Relaxed structures: BeCu2Cl4

One point defect at a time was put into BeCu2Cl4: Be vacancy; Cu vacancy. The perfect cell has 35 atoms. Its lattice was held, and the atoms relaxed.

BeCu2Cl4 (I-42m), relaxed in PBEsol:
{"group": "I-42m", "cell": {"a": 5.319, "c": 9.598}, "sites": [["Be", "2a", 0, 0, 0], ["Cl", "8i", 0.2249, 0.2249, 0.116], ["Cu", "4d", 0, 0.5, 0.25]]}

BeCu2Cl4 (I-42m), relaxed in r2SCAN+D3(BJ)-ATM:
{"group": "I-42m", "cell": {"a": 5.314, "c": 9.72}, "sites": [["Be", "2a", 0, 0, 0], ["Cl", "8i", 0.2261, 0.2261, 0.114], ["Cu", "4d", 0, 0.5, 0.25]]}

A neutral Be vacancy in BeCu2Cl4 (I-42m), 35-atom cell, spin-polarized, relaxed in r2SCAN:
{"group": "I-4", "cell": {"a": 12.024, "c": 9.712}, "sites": [["Be", "8g", 0.1016, 0.3033, 0.5036], ["Cl", "8g", 0.036, 0.6514, 0.3923], ["Cl", "8g", 0.0469, 0.1483, 0.1127], ["Cl", "8g", 0.0574, 0.1681, 0.6193], ["Cl", "8g", 0.0672, 0.6478, 0.8773], ["Cl", "8g", 0.2327, 0.2584, 0.384], ["Cu", "2c", 0, 0.5, 0.25], ["Cu", "2d", 0, 0.5, 0.75], ["Cu", "8g", 0.0869, 0.7991, 0.2505], ["Cu", "8g", 0.1057, 0.8168, 0.7481]]}

A neutral Be vacancy in BeCu2Cl4 (I-42m), 35-atom cell, spin-polarized, relaxed in PBEsol:
{"group": "I-4", "cell": {"a": 11.893, "c": 9.598}, "sites": [["Be", "8g", 0.1014, 0.3028, 0.5031], ["Cl", "8g", 0.0369, 0.651, 0.3914], ["Cl", "8g", 0.0469, 0.1458, 0.1139], ["Cl", "8g", 0.0569, 0.167, 0.6192], ["Cl", "8g", 0.0657, 0.6481, 0.8772], ["Cl", "8g", 0.2347, 0.2588, 0.3838], ["Cu", "2c", 0, 0.5, 0.25], ["Cu", "2d", 0, 0.5, 0.75], ["Cu", "8g", 0.0884, 0.7984, 0.2496], ["Cu", "8g", 0.1057, 0.8135, 0.7488]]}

A neutral Be vacancy in BeCu2Cl4 (I-42m), 35-atom cell, spin-polarized, relaxed in r2SCAN+D3(BJ)-ATM:
{"group": "I-4", "cell": {"a": 11.882, "c": 9.72}, "sites": [["Be", "8g", 0.1015, 0.3031, 0.4966], ["Cl", "8g", 0.0379, 0.651, 0.6065], ["Cl", "8g", 0.0474, 0.1501, 0.8903], ["Cl", "8g", 0.057, 0.166, 0.3818], ["Cl", "8g", 0.0657, 0.6484, 0.1214], ["Cl", "8g", 0.234, 0.2575, 0.6154], ["Cu", "2c", 0, 0.5, 0.25], ["Cu", "2d", 0, 0.5, 0.75], ["Cu", "8g", 0.0865, 0.7987, 0.75], ["Cu", "8g", 0.1053, 0.8174, 0.2513]]}

A neutral Cu vacancy in BeCu2Cl4 (I-42m), 35-atom cell, relaxed in r2SCAN:
{"group": "I-4", "cell": {"a": 12.024, "c": 9.712}, "sites": [["Be", "2c", 0, 0.5, 0.25], ["Be", "8g", 0.0956, 0.8, 0.7477], ["Cl", "8g", 0.0325, 0.1528, 0.6363], ["Cl", "8g", 0.0437, 0.634, 0.366], ["Cl", "8g", 0.0564, 0.665, 0.8685], ["Cl", "8g", 0.0677, 0.1451, 0.1319], ["Cl", "8g", 0.2338, 0.756, 0.6355], ["Cu", "2a", 0, 0, 0], ["Cu", "8g", 0.0984, 0.2926, 0.5051], ["Cu", "8g", 0.1012, 0.3005, 0.9981]]}

A neutral Cu vacancy in BeCu2Cl4 (I-42m), 35-atom cell, relaxed in PBEsol:
{"group": "I-4", "cell": {"a": 11.893, "c": 9.598}, "sites": [["Be", "2c", 0, 0.5, 0.25], ["Be", "8g", 0.0954, 0.7994, 0.7475], ["Cl", "8g", 0.0336, 0.1527, 0.6349], ["Cl", "8g", 0.0442, 0.6352, 0.3663], ["Cl", "8g", 0.0557, 0.6638, 0.869], ["Cl", "8g", 0.0668, 0.1451, 0.1321], ["Cl", "8g", 0.2351, 0.7555, 0.6353], ["Cu", "2a", 0, 0, 0], ["Cu", "8g", 0.0987, 0.2937, 0.5044], ["Cu", "8g", 0.1013, 0.3002, 0.9987]]}

A neutral Cu vacancy in BeCu2Cl4 (I-42m), 35-atom cell, relaxed in r2SCAN+D3(BJ)-ATM:
{"group": "I-4", "cell": {"a": 11.882, "c": 9.72}, "sites": [["Be", "2d", 0, 0.5, 0.75], ["Be", "8g", 0.0961, 0.8007, 0.2529], ["Cl", "8g", 0.0327, 0.1506, 0.3646], ["Cl", "8g", 0.0441, 0.6357, 0.6349], ["Cl", "8g", 0.056, 0.6637, 0.1338], ["Cl", "8g", 0.0654, 0.146, 0.8666], ["Cl", "8g", 0.2365, 0.7553, 0.3629], ["Cu", "2a", 0, 0, 0], ["Cu", "8g", 0.0987, 0.2923, 0.4945], ["Cu", "8g", 0.1011, 0.3007, 0.0023]]}
